Relaxed structures: Fm-3m ZrB12(111) on P4/mmm FePt(101)

1 cell of ZrB12(111) on 2 of FePt(101), with [1-10] along [1-1-1]; the film is strained by +4.4% and +1.8% in the plane and −0.4% along its normal. The learned potential PET-MAD placed the film on the substrate, for up to three pairs of terminations. DFT then relaxed up to 6 Å on each side of the interface, with the rest of the substrate held and the rest of the film rigid, and the same atoms of each slab alone.

The interface (36 B, 12 Fe, 12 Pt and 3 Zr atoms), relaxed in r2SCAN+rVV10:
63
Lattice="2.7272 4.6038 0 -2.7272 4.6038 0 0 0 38.4" pbc="T T F"
Fe 0 1.13 7.217
Pt -1.364 3.432 7.217
Pt 1.364 3.432 7.217
Fe 0 5.734 7.217
Fe 0 2.746 9.415
Pt -1.364 5.048 9.415
Pt 1.364 5.048 9.415
Fe 0 7.349 9.415
Fe 0 4.361 11.612
Pt -1.364 6.663 11.612
Pt 1.364 6.663 11.612
Fe 0 8.965 11.612
Fe -0.001 1.394 13.806
Pt -1.363 3.688 13.808
Pt 1.363 3.687 13.809
Fe 0.001 6.002 13.821
Fe -0.001 3.021 16.038
Pt -1.371 5.322 15.987
Pt 1.371 5.321 15.989
Fe 0 7.607 16.032
Fe -0.001 4.564 18.081
Pt -1.377 6.852 18.249
Fe 0.003 9.101 18.155
Pt 1.375 6.852 18.251
B -0.964 3.859 19.899
B 0.958 3.851 19.896
B -1.823 5.396 19.975
B 1.819 5.388 19.967
B -0.893 6.89 20.366
B 0.9 6.887 20.371
B -0.033 1.522 21.411
B -0.878 3.14 21.548
B 0.864 3.127 21.547
Zr -0.011 5.52 22.328
B -0.023 0.557 22.836
B -1.817 3.616 22.885
B 1.797 3.604 22.885
B -0.887 4.076 24.325
B 0.864 4.072 24.327
B -1.82 5.636 24.318
B 1.789 5.638 24.322
B -0.931 7.114 24.32
B 0.911 7.12 24.325
B -1.824 4.596 25.768
B 1.795 4.597 25.773
B -0.014 7.642 25.768
Zr -0.015 2.542 26.452
B -0.928 5.085 27.117
B 0.9 5.087 27.119
B -0.017 6.642 27.113
B -0.942 4.042 28.567
B 0.912 4.042 28.571
B -1.862 5.598 28.562
B 1.834 5.597 28.562
B -0.929 7.16 28.567
B 0.9 7.158 28.563
B -0.018 4.572 30.033
B -0.902 6.097 30.032
B 0.874 6.092 30.027
Zr -0.008 8.701 30.431
B -0.819 2.004 31.222
B 0.785 2.013 31.22
B -0.023 3.404 31.191

The strained slab of Fm-3m ZrB12(111) alone (36 B and 3 Zr atoms), relaxed in r2SCAN+rVV10:
39
Lattice="2.7272 4.6038 0 -2.7272 4.6038 0 0 0 25.6" pbc="T T F"
B -0.878 7.604 7.156
B 0.861 7.598 7.157
B -0.875 4.512 7.437
B 0.852 4.505 7.438
B -1.668 6.093 7.456
B 1.651 6.091 7.453
B -0.939 3.102 8.674
B 0.93 3.091 8.673
B -0.011 1.599 8.814
Zr -0.003 5.821 9.497
B -0.013 0.572 10.128
B -1.825 3.624 10.087
B 1.816 3.616 10.086
B -1.812 5.709 11.544
B 1.796 5.712 11.547
B -0.923 7.188 11.546
B -0.879 4.15 11.551
B 0.872 4.145 11.553
B 0.919 7.194 11.551
B -1.816 4.669 12.994
B 1.803 4.671 12.998
B -0.007 7.716 12.993
Zr -0.007 2.615 13.677
B -0.92 5.158 14.343
B 0.907 5.16 14.345
B -0.01 6.715 14.339
B -0.935 4.115 15.793
B 0.92 4.115 15.797
B -1.854 5.672 15.788
B 1.842 5.671 15.787
B -0.922 7.233 15.792
B 0.908 7.231 15.788
B -0.01 4.646 17.259
B -0.895 6.171 17.258
B 0.882 6.165 17.253
Zr 0 8.775 17.657
B -0.811 2.078 18.447
B 0.793 2.086 18.445
B -0.015 3.478 18.416

The interface (36 B, 12 Fe, 12 Pt and 3 Zr atoms), relaxed in r2SCAN+rVV10:
63
Lattice="2.7272 4.6038 0 -2.7272 4.6038 0 0 0 38.4" pbc="T T F"
Fe 0 1.13 7.156
Pt -1.364 3.432 7.156
Pt 1.364 3.432 7.156
Fe 0 5.734 7.156
Fe 0 2.746 9.353
Pt -1.364 5.048 9.353
Pt 1.364 5.048 9.353
Fe 0 7.349 9.353
Fe 0 4.361 11.55
Pt -1.364 6.663 11.55
Pt 1.364 6.663 11.55
Fe 0 8.965 11.55
Pt -1.364 3.693 13.741
Pt 1.365 3.691 13.742
Fe -0.002 1.403 13.759
Fe 0.003 6.002 13.769
Pt -1.362 5.301 15.938
Pt 1.363 5.298 15.94
Fe -0.001 2.984 15.969
Fe 0.005 7.608 15.968
Fe 0.002 4.545 18.037
Fe 0.002 9.09 18.121
Pt -1.358 6.811 18.203
Pt 1.366 6.814 18.203
B 0.005 2.067 19.905
B -0.857 3.603 19.866
B 0.873 3.601 19.865
Zr 0.011 6.026 20.727
B 0.005 1.01 21.21
B -1.81 4.071 21.204
B 1.826 4.068 21.203
B -0.869 4.543 22.672
B 0.887 4.543 22.672
B -1.797 6.11 22.654
B 1.813 6.112 22.657
B -0.908 7.596 22.656
B 0.925 7.598 22.659
B -1.804 5.061 24.109
B 1.821 5.065 24.111
B 0.005 8.111 24.109
Zr 0.008 3.01 24.78
B -0.908 5.559 25.453
B 0.928 5.566 25.457
B 0.004 7.119 25.451
B -0.863 1.475 26.904
B -1.797 3.034 26.896
B -0.908 4.513 26.899
B 0.934 4.519 26.904
B -1.84 6.074 26.905
B -0.915 7.641 26.9
B 0.006 5.055 28.331
B -0.899 6.613 28.366
B 0.926 6.603 28.362
Zr 0.018 9.044 28.925
B -0.913 2.539 29.745
B 0.945 2.561 29.749
B 0.004 4.039 29.662
B -1.043 4.287 31.036
B 1.064 4.28 31.026
B -1.87 5.843 31.049
B 1.887 5.832 31.043
B -0.844 7.39 31.274
B 0.868 7.396 31.271

The strained slab of Fm-3m ZrB12(111) alone (36 B and 3 Zr atoms), relaxed in r2SCAN+rVV10:
39
Lattice="2.7272 4.6038 0 -2.7272 4.6038 0 0 0 25.6" pbc="T T F"
B 0.009 2.093 7.201
B -0.791 3.505 7.166
B 0.802 3.506 7.163
Zr 0.003 5.923 7.923
B 0.006 0.92 8.351
B -1.831 3.999 8.367
B 1.84 4.001 8.367
B -0.875 4.473 9.836
B 0.885 4.473 9.837
B -1.794 6.029 9.805
B 1.804 6.03 9.805
B -0.909 7.525 9.818
B 0.918 7.526 9.819
B -1.81 4.994 11.272
B 1.82 4.998 11.274
B 0.003 8.036 11.273
Zr 0.005 2.933 11.942
B -0.911 5.483 12.616
B 0.925 5.489 12.62
B 0.001 7.042 12.613
B -0.911 4.436 14.061
B 0.931 4.443 14.066
B -1.843 5.998 14.068
B 1.861 6.003 14.066
B -0.918 7.564 14.063
B 0.927 7.562 14.059
B 0.003 4.978 15.494
B -0.902 6.537 15.528
B 0.923 6.527 15.524
Zr 0.015 8.967 16.088
B 0.001 3.962 16.825
B -0.916 2.463 16.907
B 0.942 2.485 16.912
B -1.046 4.211 18.198
B 1.061 4.204 18.189
B -1.873 5.767 18.212
B 1.883 5.756 18.206
B -0.847 7.313 18.437
B 0.865 7.319 18.434
